Relaxed surfaces of CaY2S4 (Cmmm)

Miller indices refer to the conventional cell with roughly a = 7.8 Å, b = 10.7 Å, c = 4.0 Å. A slab's termination, or an adsorbate's site, needn't be the most stable one. Unless it was free, the lattice is the bulk crystal's, which may come from another functional.

A (201) slab (4 Ca, 16 S and 8 Y atoms), relaxed in r2SCAN+rVV10:
28
Lattice="7.7622 0 0 0.3913 7.7523 0 0 0 23.8418" pbc="T T F"
S 5.998 5.703 7.048
S 2.101 1.998 7.508
Ca 4.075 3.875 7.699
S 5.981 1.896 7.828
Y 7.905 3.973 7.762
S 2.195 5.878 7.828
Y 4.366 7.695 7.762
Ca 2.017 1.918 10.41
Y 5.92 1.94 10.497
S 4.021 3.823 10.451
S 7.883 3.956 10.461
Y 2.236 5.815 10.497
S 4.348 7.674 10.461
S 0.031 0.03 10.665
S 2.016 1.917 13.177
Y 3.89 0.007 13.345
Y 0.203 3.884 13.345
Ca 0.031 0.029 13.432
S 5.853 2.026 13.381
S 2.318 5.744 13.381
S 6.181 5.877 13.391
S 3.829 0.051 16.014
S 0.244 3.822 16.014
Y 5.835 2.005 16.08
Y 2.296 5.727 16.08
Ca 6.126 5.825 16.142
S 8.1 7.702 16.334
S 4.203 3.996 16.794

A (021) slab (4 Ca, 16 S and 8 Y atoms), relaxed in r2SCAN+rVV10:
28
Lattice="7.7622 0 0 -3.7045 6.8211 0 0 0 28.1961" pbc="T T F"
S -1.534 5.529 7.818
S 5.608 1.28 7.863
Ca 7.731 0.016 9.108
Y -1.83 3.398 9.344
Y 0.197 6.806 9.344
S 0.041 2.247 10.767
S 3.777 2.37 10.838
S 2.101 5.712 10.767
S -1.905 5.75 11.103
Ca 5.733 1.206 12.446
Y 1.835 1.202 12.512
Y 3.878 4.635 12.511
S 7.604 0.094 14.131
S 3.741 0.231 14.098
S 5.64 3.423 14.098
S 1.777 3.561 14.065
Y -0.216 2.453 15.685
Y 1.798 5.84 15.685
Ca 3.647 2.448 15.751
S -0.181 4.725 17.093
S 5.603 1.284 17.358
S 1.578 1.408 17.429
S 3.575 4.764 17.429
Y 3.449 0.257 18.852
Y 5.479 3.669 18.852
Ca 1.649 3.639 19.088
S 3.773 2.374 20.333
S -0.552 4.947 20.378

A (111) slab (8 Ca, 32 S and 16 Y atoms), relaxed in r2SCAN+rVV10:
56
Lattice="7.7622 0 0 -3.3132 12.9013 0 0 0 28.8208" pbc="T T F"
S 1.82 6.574 7.385
S 0.386 11.069 7.934
Y 1.988 9.063 8.132
S 6.109 4.253 8.553
S 4.23 10.463 8.59
Ca 4.078 5.985 9.149
Ca 2.403 12.436 9.287
Y 0.126 5.956 9.355
Y -1.431 12.266 9.435
S 0.001 1.149 10.028
S -1.676 7.685 10.071
S 3.781 1.173 10.292
S 2.19 7.81 10.463
Y 5.831 2.982 10.828
Y 4.249 9.454 11.119
S 4.059 4.827 11.653
S 0.267 4.647 11.802
S 2.452 11.276 11.793
S -1.376 11.092 11.865
Ca 0.02 0.055 12.669
Y 3.903 0.055 12.735
Ca -1.656 6.454 12.662
Y 2.225 6.437 12.754
S 5.869 1.829 13.547
S 0.333 8.121 13.645
S 4.229 8.244 13.612
S 1.995 1.696 13.66
Y 0.156 3.487 14.346
Y -1.421 9.94 14.475
S 2.268 5.184 15.209
S 6.164 5.306 15.176
S 4.502 11.731 15.161
S 0.627 11.598 15.274
Y 5.907 0.471 16.086
Y 4.271 6.99 16.067
Ca 2.028 0.471 16.152
Ca 0.39 6.973 16.159
S 4.045 2.151 17.028
S 0.11 2.335 16.956
S -1.532 8.78 17.018
S 2.438 8.6 17.168
Y 2.248 3.974 17.701
Y 0.666 10.446 17.993
S 4.306 5.617 18.358
S 2.716 12.254 18.529
S 0.411 5.742 18.749
S -1.266 12.278 18.793
Y 0.166 1.161 19.385
Ca 4.094 0.991 19.534
Y -1.392 7.471 19.466
Ca 2.419 7.443 19.672
S 2.267 2.965 20.231
S 0.388 9.175 20.267
Y 4.509 4.364 20.689
S 6.11 2.358 20.887
S 4.677 6.854 21.436

A (130) slab (8 Ca, 32 S and 16 Y atoms), relaxed in r2SCAN+rVV10:
56
Lattice="7.9741 0 0 0 13.0515 0 0 0 28.3102" pbc="T T F"
S 4.23 8.55 8.195
S 7.731 8.55 8.195
S 1.994 3.42 8.595
S 5.981 3.686 8.6
Y 5.981 6.437 8.582
Ca 0.043 1.616 8.971
Ca 3.944 1.616 8.971
Y 1.994 7.77 9.429
Y 5.981 10.102 9.454
S 5.981 12.764 9.704
S 1.994 12.874 9.738
S 0.022 5.89 10.314
S 3.965 5.89 10.314
Y 1.994 4.174 11.072
Y 5.981 4.188 11.322
S 4.014 2.334 11.703
S 7.947 2.334 11.703
S 1.994 8.952 11.719
S 5.981 8.99 11.797
Y 1.994 0.489 12.199
Y 5.981 0.557 12.359
Ca 4.004 7.204 12.659
Ca 7.957 7.204 12.659
S 3.995 11.806 13.179
S 7.966 11.806 13.179
S 1.994 5.553 13.52
S 5.981 5.564 13.571
Y 1.994 10.131 14.111
Y 5.981 10.16 14.199
S 1.994 1.675 14.739
S 5.981 1.687 14.79
S 0.008 8.485 15.132
S 3.979 8.485 15.132
Ca 0.017 0.036 15.651
Ca 3.97 0.036 15.651
Y 1.994 6.683 15.951
Y 5.981 6.751 16.111
S 1.994 11.301 16.514
S 0.027 4.905 16.607
S 3.96 4.905 16.607
S 5.981 11.34 16.592
Y 1.994 3.052 16.988
Y 5.981 3.066 17.238
S 4.009 1.35 17.996
S 7.952 1.35 17.996
S 5.981 7.417 18.573
S 1.994 7.527 18.606
Y 1.994 10.189 18.856
Y 5.981 12.521 18.881
Ca 4.03 5.624 19.339
Ca 7.931 5.624 19.339
Y 1.994 0.803 19.729
S 1.994 3.554 19.71
S 5.981 3.82 19.715
S 0.243 11.742 20.115
S 3.744 11.742 20.115
